Relaxed crystal structures

Sn2P2S6 (C2/m), relaxed in r2SCAN+rVV10:
{"group": "C2/m", "cell": {"a": 11.488, "b": 6.736, "c": 6.742, "beta": 106.34}, "sites": [["Sn", "4i", 0.2821, 0, 0.2423], ["P", "4i", 0.0049, 0, 0.1678], ["S", "8j", 0.1047, 0.2438, 0.2773], ["S", "4i", 0.1706, 0, 0.8266]]}

Sn2P2S6 (P-1), relaxed in r2SCAN+rVV10:
{"group": "P-1", "cell": {"a": 6.204, "b": 6.517, "c": 7.286, "alpha": 64.92, "beta": 81.44, "gamma": 65.35}, "sites": [["Sn", "2i", 0.0703, 0.2864, 0.3111], ["P", "2i", 0.0721, 0.0833, 0.8489], ["S", "2i", 0.2093, 0.6825, 0.3483], ["S", "2i", 0.2456, 0.2652, 0.8943], ["S", "2i", 0.2933, 0.7978, 0.7789]]}

Sn2P2S6 (R-3), relaxed in rev-vdW-DF2:
{"group": "R-3", "cell": {"a": 6.7, "c": 19.142}, "sites": [["Sn", "6c", 0, 0, 0.2177], ["P", "6c", 0, 0, 0.0578], ["S", "18f", 0.2269, 0.3253, 0.0912]]}

Sn2P2S6 (P21/c), relaxed in r2SCAN+rVV10:
{"group": "P2_1/n", "cell": {"a": 6.83, "b": 11.482, "c": 6.587, "beta": 104.76}, "sites": [["Sn", "4e", 1.0526, 0.2589, 0.1996], ["P", "4e", 0.9971, -0.008, 0.168], ["S", "4e", 0.2624, 0.0683, 0.3216], ["S", "4e", 0.765, 0.0937, 0.1947], ["S", "4e", 0.0218, 0.1818, 0.7859]]}

Sn2P2S6 (C2/c), relaxed in r2SCAN+rVV10:
{"group": "C2/c", "cell": {"a": 13.2, "b": 6.521, "c": 12.283, "beta": 108.24}, "sites": [["Sn", "8f", 0.8538, 0.4761, 0.0302], ["P", "8f", 0.0873, 0.0304, 0.0375], ["S", "8f", 0.858, 0.943, 0.0987], ["S", "8f", 0.0948, 0.3002, 0.1244], ["S", "8f", 0.1522, 0.7932, 0.1411]]}

Sn2P2S6 (P-1), relaxed in r2SCAN+rVV10:
{"group": "P-1", "cell": {"a": 6.531, "b": 7.363, "c": 11.743, "alpha": 79.39, "beta": 85.92, "gamma": 63.71}, "sites": [["Sn", "2i", 0.1305, 0.1793, 0.0324], ["Sn", "2i", 0.1823, 0.6824, 0.5292], ["P", "2i", 0.3957, 0.1412, 0.5379], ["P", "2i", 0.46, 0.6418, 0.0367], ["S", "2i", 0.1434, 0.0836, 0.6258], ["S", "2i", 0.1887, 0.6862, 0.1409], ["S", "2i", 0.2478, 0.4251, 0.876], ["S", "2i", 0.2775, 0.3722, 0.4001], ["S", "2i", 0.3925, 0.8717, 0.8992], ["S", "2i", 0.3953, 0.8296, 0.3558]]}

Sn2P2S6 (C2/c), relaxed in r2SCAN+rVV10:
{"group": "C2/c", "cell": {"a": 13.155, "b": 6.536, "c": 11.614, "beta": 94.39}, "sites": [["Sn", "8f", 0.5989, 0.2237, 0.0318], ["P", "8f", 0.8294, 0.7794, 0.0375], ["S", "8f", 0.5835, 0.6978, 0.0986], ["S", "8f", 0.8189, 0.0482, 0.125], ["S", "8f", 0.8691, 0.5434, 0.1434]]}

Sn2P2S6 (Cc), relaxed in r2SCAN+rVV10:
{"group": "Cc", "cell": {"a": 13.205, "b": 6.527, "c": 12.461, "beta": 111.92}, "sites": [["Sn", "4a", 0.8556, 0.5716, 0.0305], ["Sn", "4a", 0.1437, 0.6261, 0.9686], ["P", "4a", 0.0894, 0.1328, 0.0376], ["P", "4a", 0.9105, 0.0672, 0.9634], ["S", "4a", 0.8637, 0.0414, 0.1002], ["S", "4a", 0.1345, 0.1577, 0.8995], ["S", "4a", 0.1013, 0.4032, 0.1247], ["S", "4a", 0.8973, 0.797, 0.8761], ["S", "4a", 0.1623, 0.8958, 0.1418], ["S", "4a", 0.84, 0.3028, 0.8572]]}
